Relaxed structures: P41212 Ti5Si4(001) on P4/nmm BaHfN2(001)

2 cells of Ti5Si4(001) on 5 of BaHfN2(001), with [1-10] along [120]; the film is strained by −2.4% and −2.4% in the plane and +1.3% along its normal. The learned potential PET-MAD placed the film on the substrate, for up to three pairs of terminations. DFT then relaxed up to 6 Å on each side of the interface, with the rest of the substrate held and the rest of the film rigid, and the same atoms of each slab alone.

The interface (30 Ba, 30 Hf, 60 N, 32 Si and 40 Ti atoms), relaxed in r2SCAN+rVV10:
192
Lattice="4.1228 8.2456 0 -8.2456 4.1228 0 0 0 50.4" pbc="T T F"
Ba 0.004 2.057 7.202
Ba -4.119 6.18 7.202
Ba 0.004 6.18 7.202
Ba -4.119 10.303 7.202
Ba 0.004 10.303 7.202
N -6.191 4.116 7.551
N -2.068 4.116 7.551
N 2.055 4.116 7.551
N -2.068 8.239 7.551
N 2.055 8.239 7.551
Hf -6.185 4.12 9.514
Hf -2.062 4.12 9.514
Hf 2.061 4.12 9.514
Hf -2.062 8.243 9.514
Hf 2.061 8.243 9.514
N -2.06 2.059 10.237
N -4.123 4.122 10.235
N 0 4.122 10.235
N -6.183 6.182 10.237
N -2.06 6.182 10.237
N 2.063 6.182 10.237
N -4.123 8.244 10.235
N 0 8.244 10.235
N 4.123 8.244 10.235
N -2.06 10.305 10.237
Hf -4.122 2.061 10.947
Hf 0.001 2.061 10.947
Hf -4.122 6.184 10.947
Hf 0.001 6.184 10.947
Hf -4.122 10.306 10.947
N -4.123 2.061 12.925
N 0 2.061 12.925
N -4.123 6.184 12.925
N 0 6.184 12.925
N -4.123 10.307 12.925
Ba -6.184 4.123 13.143
Ba -2.061 4.123 13.143
Ba 2.061 4.123 13.143
Ba -2.061 8.246 13.143
Ba 2.061 8.246 13.143
Ba -4.123 2.061 15.674
Ba 0 2.061 15.674
Ba -4.123 6.184 15.674
Ba 0 6.184 15.674
Ba -4.123 10.307 15.674
N -6.184 4.123 15.892
N -2.061 4.123 15.892
N 2.061 4.123 15.892
N -2.061 8.246 15.892
N 2.061 8.246 15.892
Hf -6.184 4.123 17.872
Hf -2.061 4.123 17.872
Hf 2.061 4.123 17.872
Hf -2.061 8.246 17.872
Hf 2.061 8.246 17.872
N 0 0 18.587
N -2.061 2.061 18.587
N -4.123 4.123 18.587
N 0 4.123 18.587
N -6.184 6.184 18.587
N -2.061 6.184 18.587
N 2.061 6.184 18.587
N -4.123 8.246 18.587
N 0 8.246 18.587
N -2.061 10.307 18.587
Hf -4.123 2.061 19.301
Hf 0 2.061 19.301
Hf -4.123 6.184 19.301
Hf 0 6.184 19.301
Hf -4.123 10.307 19.301
N -4.123 2.061 21.281
N 0 2.061 21.281
N -4.123 6.184 21.281
N 0 6.184 21.281
N -4.123 10.307 21.281
Ba -6.184 4.123 21.499
Ba -2.061 4.123 21.499
Ba 2.061 4.123 21.499
Ba -2.061 8.246 21.499
Ba 2.061 8.246 21.499
Ba -4.123 2.061 24.03
Ba 0 2.061 24.03
Ba -4.123 6.184 24.03
Ba 0 6.184 24.03
Ba -4.123 10.307 24.03
N -6.184 4.123 24.248
N -2.061 4.123 24.248
N 2.061 4.123 24.248
N -2.061 8.246 24.248
N 2.061 8.246 24.248
Hf -6.194 4.112 26.202
Hf -2.028 4.115 26.238
Hf 2.024 4.135 26.237
Hf 2.062 8.246 26.219
Hf -2.053 8.261 26.2
N -4.141 8.282 26.843
N -4.108 4.093 26.851
N -6.236 6.178 26.893
N -2.017 6.198 26.882
N 4.117 8.245 26.95
N 0.006 8.251 26.934
N -2.014 2.049 26.966
N 2.015 6.2 26.972
N -2.062 10.309 26.975
N -0.002 4.123 27.125
Hf -4.123 6.191 27.502
Hf -4.07 2.048 27.61
Hf -4.171 10.32 27.613
Hf 0.041 2.042 27.778
Hf -0.05 6.211 27.77
N -4.119 6.218 29.4
N -4.041 2.023 29.6
Ba -5.972 4.061 29.566
Ba -2.295 8.314 29.583
N -4.181 10.331 29.608
Ba 2.071 8.243 29.728
N 0.274 1.801 29.811
N -0.285 6.46 29.786
Ba -6.079 8.006 30.106
Ba -2.204 4.387 30.164
Ti 0.111 10.027 31.545
Ti -4.263 10.538 31.562
Ti 0.481 1.328 31.844
Ti -0.488 6.977 31.808
Si -4.811 3.999 32.387
Si 1.637 5.918 32.428
Si -1.623 2.354 32.566
Si -3.158 8.411 32.609
Ti -4.206 6.273 33.03
Ti 1.972 8.285 33.147
Ti -0.072 4.193 33.215
Ti -2.082 10.441 33.266
Si -1.896 5.699 33.725
Si -6.441 6.864 33.775
Si -3.937 11.873 33.784
Si -0.269 8.887 33.865
Ti -3.168 3.15 34.322
Ti -5.068 9.31 34.302
Ti -5.805 4.539 34.694
Ti 0.391 6.54 34.681
Ti -0.272 1.74 35.082
Ti -2.309 7.908 35.155
Si -3.551 5.476 35.429
Si 2.642 7.494 35.467
Si 0.986 4.165 35.578
Si -1.09 10.344 35.633
Ti -1.267 4.859 36.144
Ti -5.38 6.888 36.203
Ti 0.81 8.927 36.228
Ti -3.313 11.07 36.197
Si -1.946 2.591 36.823
Si -4.016 8.786 36.822
Si -6.865 5.065 36.969
Si -0.665 7.092 36.972
Ti -4.394 3.818 37.348
Ti 1.79 5.88 37.348
Ti -3.052 6.501 37.752
Ti 3.132 8.562 37.752
Ti 0.364 3.033 38.149
Ti -1.697 9.218 38.149
Si -2.092 4.25 38.515
Si -4.153 10.434 38.515
Si -5.445 5.916 38.682
Si 0.74 7.977 38.682
Ti -2.677 1.958 39.24
Ti -4.738 8.143 39.24
Ti -6.84 3.998 39.284
Ti -0.655 6.059 39.284
Si -4.957 2.622 39.911
Si 1.227 4.684 39.911
Si -0.432 1.395 40.028
Si -2.494 7.579 40.028
Ti -3.704 5.072 40.362
Ti 2.48 7.133 40.362
Ti -1.041 3.744 40.814
Ti -3.103 9.928 40.814
Ti -6.59 6.523 41.329
Ti -0.405 8.584 41.329
Si -3.306 2.727 41.589
Si -7.784 4.098 41.649
Si -1.6 6.159 41.649
Si -5.367 8.911 41.589
Ti -5.565 3.381 42.333
Ti 0.619 5.442 42.333
Ti -1.427 1.401 42.394
Ti -3.489 7.585 42.394
Si -4.73 5.575 42.908
Si 1.454 7.637 42.908
Ti -2.467 4.432 43.184
Ti -4.528 10.616 43.184
Si -0.16 3.311 43.281
Si -2.222 9.496 43.281

The strained slab of P41212 Ti5Si4(001) alone (32 Si and 40 Ti atoms), relaxed in r2SCAN+rVV10:
72
Lattice="4.1228 8.2456 0 -8.2456 4.1228 0 0 0 25.6" pbc="T T F"
Ti -5.867 8 6.996
Ti 0.318 10.061 6.996
Si -4.962 4.023 7.431
Si 1.222 6.085 7.431
Ti -7.229 5.338 7.612
Ti -1.045 7.399 7.612
Si -1.353 2.255 7.709
Si -3.415 8.439 7.709
Ti -4.225 6.203 8.361
Ti 1.959 8.264 8.361
Ti -0.077 4.189 8.467
Ti -2.138 10.373 8.467
Si -1.925 5.632 9.137
Si -3.987 11.816 9.137
Si -6.372 6.98 9.23
Si -0.188 9.041 9.23
Ti -3.154 3.186 9.428
Ti -5.215 9.37 9.428
Ti -5.84 4.533 9.958
Ti 0.344 6.594 9.958
Ti -0.247 1.76 10.401
Ti -2.309 7.945 10.401
Si -3.596 5.466 10.757
Si 2.589 7.527 10.757
Si 0.956 4.22 10.902
Si -1.105 10.404 10.902
Ti -1.288 4.892 11.49
Ti -3.35 11.076 11.49
Ti -5.393 6.92 11.564
Ti 0.791 8.981 11.564
Si -1.945 2.619 12.126
Si -4.006 8.803 12.126
Si -6.865 5.068 12.272
Si -0.681 7.13 12.272
Ti -4.409 3.842 12.655
Ti 1.775 5.904 12.655
Ti -3.067 6.524 13.059
Ti 3.117 8.586 13.059
Ti 0.35 3.057 13.456
Ti -1.712 9.241 13.456
Si -2.107 4.274 13.822
Si -4.168 10.458 13.822
Si -5.46 5.94 13.989
Si 0.725 8.001 13.989
Ti -2.692 1.982 14.547
Ti -4.753 8.166 14.547
Ti -6.854 4.022 14.591
Ti -0.67 6.083 14.591
Si -4.972 2.646 15.218
Si 1.213 4.707 15.218
Si -0.447 1.419 15.335
Si -2.509 7.603 15.335
Ti -3.719 5.096 15.669
Ti 2.466 7.157 15.669
Ti -1.056 3.768 16.121
Ti -3.117 9.952 16.121
Ti -6.604 6.546 16.636
Ti -0.42 8.608 16.636
Si -3.321 2.751 16.897
Si -5.382 8.935 16.897
Si -7.799 4.122 16.956
Si -1.615 6.183 16.956
Ti -5.58 3.404 17.64
Ti 0.604 5.466 17.64
Ti -1.442 1.424 17.701
Ti -3.503 7.608 17.701
Si -4.745 5.599 18.215
Si 1.439 7.66 18.215
Ti -2.482 4.456 18.492
Ti -4.543 10.64 18.492
Si -0.175 3.335 18.588
Si -2.236 9.519 18.588

The interface (30 Ba, 30 Hf, 60 N, 32 Si and 40 Ti atoms), relaxed in r2SCAN+rVV10:
192
Lattice="4.1228 8.2456 0 -8.2456 4.1228 0 0 0 50.4" pbc="T T F"
Ba 0.004 2.057 6.99
Ba -4.119 6.18 6.99
Ba 0.004 6.18 6.99
Ba -4.119 10.303 6.99
Ba 0.004 10.303 6.99
N -6.191 4.116 7.338
N -2.068 4.116 7.338
N 2.055 4.116 7.338
N -2.068 8.239 7.338
N 2.055 8.239 7.338
Hf -6.185 4.12 9.302
Hf -2.062 4.12 9.302
Hf 2.061 4.12 9.302
Hf -2.062 8.243 9.302
Hf 2.061 8.243 9.302
N -2.06 2.059 10.024
N -4.123 4.122 10.023
N 0 4.122 10.023
N -6.183 6.182 10.024
N -2.06 6.182 10.024
N 2.063 6.182 10.024
N -4.123 8.244 10.023
N 0 8.244 10.023
N 4.123 8.244 10.023
N -2.06 10.305 10.024
Hf -4.122 2.061 10.734
Hf 0.001 2.061 10.734
Hf -4.122 6.184 10.734
Hf 0.001 6.184 10.734
Hf -4.122 10.306 10.734
N -4.123 2.061 12.713
N 0 2.061 12.713
N -4.123 6.184 12.713
N 0 6.184 12.713
N -4.123 10.307 12.713
Ba -6.184 4.123 12.93
Ba -2.061 4.123 12.93
Ba 2.061 4.123 12.93
Ba -2.061 8.246 12.93
Ba 2.061 8.246 12.93
Ba -4.123 2.061 15.462
Ba 0 2.061 15.462
Ba -4.123 6.184 15.462
Ba 0 6.184 15.462
Ba -4.123 10.307 15.462
N -6.184 4.123 15.68
N -2.061 4.123 15.68
N 2.061 4.123 15.68
N -2.061 8.246 15.68
N 2.061 8.246 15.68
Hf -6.184 4.123 17.659
Hf -2.061 4.123 17.659
Hf 2.061 4.123 17.659
Hf -2.061 8.246 17.659
Hf 2.061 8.246 17.659
N 0 0 18.374
N -2.061 2.061 18.374
N -4.123 4.123 18.374
N 0 4.123 18.374
N -6.184 6.184 18.374
N -2.061 6.184 18.374
N 2.061 6.184 18.374
N -4.123 8.246 18.374
N 0 8.246 18.374
N -2.061 10.307 18.374
Hf -4.123 2.061 19.089
Hf 0 2.061 19.089
Hf -4.123 6.184 19.089
Hf 0 6.184 19.089
Hf -4.123 10.307 19.089
N -4.123 2.061 21.068
N 0 2.061 21.068
N -4.123 6.184 21.068
N 0 6.184 21.068
N -4.123 10.307 21.068
Ba -6.184 4.123 21.286
Ba -2.061 4.123 21.286
Ba 2.061 4.123 21.286
Ba -2.061 8.246 21.286
Ba 2.061 8.246 21.286
Ba -4.123 2.061 23.818
Ba 0 2.061 23.818
Ba -4.123 6.184 23.818
Ba 0 6.184 23.818
Ba -4.123 10.307 23.818
N -6.184 4.123 24.035
N -2.061 4.123 24.035
N 2.061 4.123 24.035
N -2.061 8.246 24.035
N 2.061 8.246 24.035
Hf -6.17 4.125 26.001
Hf 2.037 4.129 26.001
Hf -2.089 4.153 26.029
Hf -2.072 8.248 26.005
Hf 2.053 8.255 25.995
N 0.005 0.022 26.63
N -2.108 2.082 26.671
N -0.034 4.175 26.698
N -6.164 6.187 26.722
N 2.005 6.192 26.654
N -4.138 8.217 26.688
N -0.016 8.251 26.701
N -2.018 10.306 26.713
N -2.102 6.209 26.794
N -4.132 4.136 26.89
Hf -4.163 10.308 27.286
Hf -0.023 2.105 27.367
Hf -4.168 6.219 27.531
Hf -0.027 6.247 27.466
Hf 0.042 10.254 27.492
N -4.123 10.339 29.188
N 0.004 2.144 29.284
Ba -6.198 4.051 29.316
N -0.077 6.302 29.456
N 0.039 10.153 29.534
N -4.296 6.274 29.608
Ba -2.354 8.388 29.584
Ba -2.011 4.175 29.838
Ba 1.786 4.229 29.783
Ba 2.703 8.179 29.973
Si -0.003 6.779 31.2
Ti 0.273 9.566 31.366
Ti -4.645 6.382 31.582
Si -6.199 4.363 32.184
Si -4.108 8.963 32.427
Si -1.924 2.655 32.541
Ti 0.27 1.742 32.811
Ti 1.975 6.029 32.823
Ti -1.93 7.785 32.833
Ti -4.003 3.764 32.977
Si 1.712 3.595 33.45
Si 2.688 8.255 33.544
Si -0.679 9.738 33.649
Si -3.358 5.967 33.703
Ti -3.117 10.965 33.936
Ti -0.972 4.696 33.993
Ti 0.357 7.493 34.396
Ti -5.789 5.443 34.462
Ti -4.431 8.054 34.949
Ti -2.479 1.916 34.987
Si 1.301 5.245 35.159
Si 0.046 0.714 35.282
Si -4.936 3.173 35.261
Si -1.966 6.845 35.309
Ti 0.734 2.954 35.896
Ti -3.446 4.985 36.023
Ti 2.719 7.091 35.952
Ti -1.373 9.091 35.969
Si -1.536 3.62 36.579
Si -3.637 9.823 36.577
Si 0.862 8.506 36.747
Si -5.3 6.468 36.755
Ti -6.551 4.013 37.112
Ti -0.339 6.056 37.109
Ti -3.841 2.668 37.515
Ti 2.343 4.729 37.515
Ti -1.127 1.314 37.91
Ti -3.188 7.498 37.91
Si 0.093 3.77 38.29
Si -1.968 9.954 38.29
Si -4.429 5.06 38.444
Si 1.755 7.121 38.444
Ti -2.202 4.356 38.989
Ti -4.263 10.541 38.989
Ti -6.338 6.461 39.061
Ti -0.154 8.523 39.061
Si -7.709 4.571 39.651
Si -1.524 6.633 39.651
Si -2.763 2.117 39.793
Si -4.824 8.302 39.793
Ti -5.249 3.335 40.154
Ti 0.935 5.396 40.154
Ti -0.408 2.705 40.596
Ti -2.469 8.889 40.596
Ti -3.803 6.208 41.073
Ti 2.381 8.269 41.073
Si -1.428 4.98 41.318
Si -3.489 11.165 41.318
Si -6.263 7.425 41.425
Si -0.079 9.486 41.425
Ti -6.897 5.165 42.083
Ti -0.712 7.226 42.083
Ti -2.719 3.09 42.162
Ti -4.78 9.274 42.162
Si -4.685 4.39 42.784
Si 1.5 6.452 42.784
Ti 0.225 4.193 42.956
Ti -1.836 10.377 42.956
Si -0.813 1.764 43.09
Si -2.874 7.948 43.09
Ti -2.463 5.487 43.552
Ti 3.721 7.549 43.552

The strained slab of P41212 Ti5Si4(001) alone (32 Si and 40 Ti atoms), relaxed in r2SCAN+rVV10:
72
Lattice="4.1228 8.2456 0 -8.2456 4.1228 0 0 0 25.6" pbc="T T F"
Si -6.323 4.6 6.937
Si -0.139 6.662 6.936
Ti -5.144 6.892 7.094
Ti 1.04 8.954 7.094
Si -1.956 2.986 7.342
Si -4.018 9.17 7.342
Ti 0.04 1.729 7.924
Ti -4.161 3.869 7.862
Ti 2.023 5.93 7.862
Ti -2.022 7.913 7.924
Si 1.367 3.652 8.619
Si -0.694 9.836 8.619
Si -3.44 6.042 8.706
Si 2.744 8.103 8.706
Ti -1.041 4.878 8.927
Ti -3.102 11.062 8.927
Ti -5.877 5.508 9.451
Ti 0.307 7.569 9.451
Ti -2.492 1.954 9.929
Ti -4.554 8.138 9.929
Si -4.949 3.254 10.242
Si 1.235 5.315 10.242
Si -0.01 0.762 10.371
Si -2.071 6.946 10.371
Ti 0.656 3 10.992
Ti -1.405 9.184 10.992
Ti -3.503 5.054 11.054
Ti 2.681 7.115 11.054
Si -1.61 3.679 11.599
Si -3.672 9.863 11.599
Si -5.358 6.516 11.768
Si 0.826 8.578 11.768
Ti -6.579 4.067 12.134
Ti -0.395 6.128 12.134
Ti -3.899 2.727 12.549
Ti 2.285 4.788 12.549
Ti -1.185 1.373 12.944
Ti -3.246 7.557 12.944
Si 0.035 3.829 13.323
Si -2.026 10.013 13.323
Si -4.487 5.119 13.478
Si 1.697 7.18 13.478
Ti -2.26 4.415 14.023
Ti -4.321 10.6 14.023
Ti -6.396 6.52 14.095
Ti -0.212 8.582 14.095
Si -7.767 4.63 14.684
Si -1.582 6.692 14.684
Si -2.821 2.176 14.827
Si -4.882 8.36 14.827
Ti -5.307 3.393 15.188
Ti 0.877 5.455 15.188
Ti -0.466 2.764 15.63
Ti -2.527 8.948 15.63
Ti -3.861 6.266 16.107
Ti 2.323 8.328 16.107
Si -1.485 5.039 16.352
Si -3.547 11.223 16.352
Si -6.321 7.484 16.458
Si -0.137 9.545 16.458
Ti -6.955 5.223 17.117
Ti -0.77 7.285 17.117
Ti -2.777 3.149 17.196
Ti -4.838 9.333 17.196
Si -4.742 4.449 17.818
Si 1.442 6.51 17.818
Ti 0.167 4.252 17.99
Ti -1.894 10.436 17.99
Si -0.871 1.823 18.124
Si -2.932 8.007 18.124
Ti -2.521 5.546 18.586
Ti 3.664 7.608 18.586

The strained slab of P41212 Ti5Si4(001) alone (32 Si and 40 Ti atoms), relaxed in r2SCAN+rVV10:
72
Lattice="4.1228 8.2456 0 -8.2456 4.1228 0 0 0 25.6" pbc="T T F"
Si -5.817 4.729 6.849
Si 0.367 6.79 6.849
Ti 0.255 1.856 7.583
Ti -3.26 5.345 7.62
Ti 2.925 7.406 7.62
Ti -1.807 8.041 7.583
Si -2.174 1.407 8.254
Ti -4.64 2.776 8.333
Ti 1.545 4.837 8.333
Si -4.235 7.591 8.254
Si -7.073 3.789 8.593
Si -0.889 5.851 8.593
Ti -1.58 3.615 9.202
Ti -3.641 9.799 9.202
Ti -5.64 5.751 9.253
Ti 0.545 7.812 9.253
Si 0.713 3.006 9.857
Si -1.349 9.19 9.857
Si -3.734 4.381 9.979
Si 2.45 6.443 9.979
Ti -0.481 0.597 10.346
Ti -2.543 6.781 10.346
Ti -3.201 1.938 10.724
Ti -5.262 8.122 10.724
Ti -5.874 3.28 11.144
Ti 0.311 5.341 11.144
Si -0.946 2.87 11.545
Si -3.007 9.055 11.545
Si -4.649 5.74 11.688
Si 1.535 7.802 11.688
Ti -2.753 4.321 12.318
Ti -6.886 6.414 12.259
Ti -0.702 8.476 12.259
Ti -4.815 10.505 12.318
Si -7.556 4.14 12.898
Si -1.372 6.201 12.898
Si -4.238 2.471 13.052
Si 1.947 4.533 13.052
Ti -1.757 1.245 13.426
Ti -3.818 7.429 13.426
Ti -0.413 3.934 13.819
Ti -2.475 10.118 13.819
Ti -5.249 4.575 14.228
Ti 0.935 6.636 14.228
Si 0.562 1.676 14.586
Si -1.499 7.86 14.586
Si -2.824 3.36 14.735
Si -4.885 9.544 14.735
Ti -2.101 5.584 15.341
Ti -4.162 11.768 15.341
Ti -6.272 7.613 15.394
Ti -0.088 9.674 15.394
Si -4.381 6.228 16.015
Si 1.803 8.29 16.015
Si 0.143 4.99 16.132
Si -1.918 11.174 16.132
Ti -1.088 2.501 16.35
Ti -3.15 8.685 16.35
Ti -6.617 5.28 16.918
Ti -0.433 7.341 16.918
Ti -3.896 3.934 17.229
Ti 2.288 5.995 17.229
Si -2.735 6.491 17.749
Si 3.449 8.552 17.749
Si 0.893 3.476 17.825
Si -1.168 9.66 17.825
Ti -0.884 5.086 18.449
Ti -5.064 6.993 18.385
Ti 1.12 9.054 18.385
Ti -2.945 11.27 18.449
Si -2.022 2.984 18.763
Si -4.083 9.168 18.763
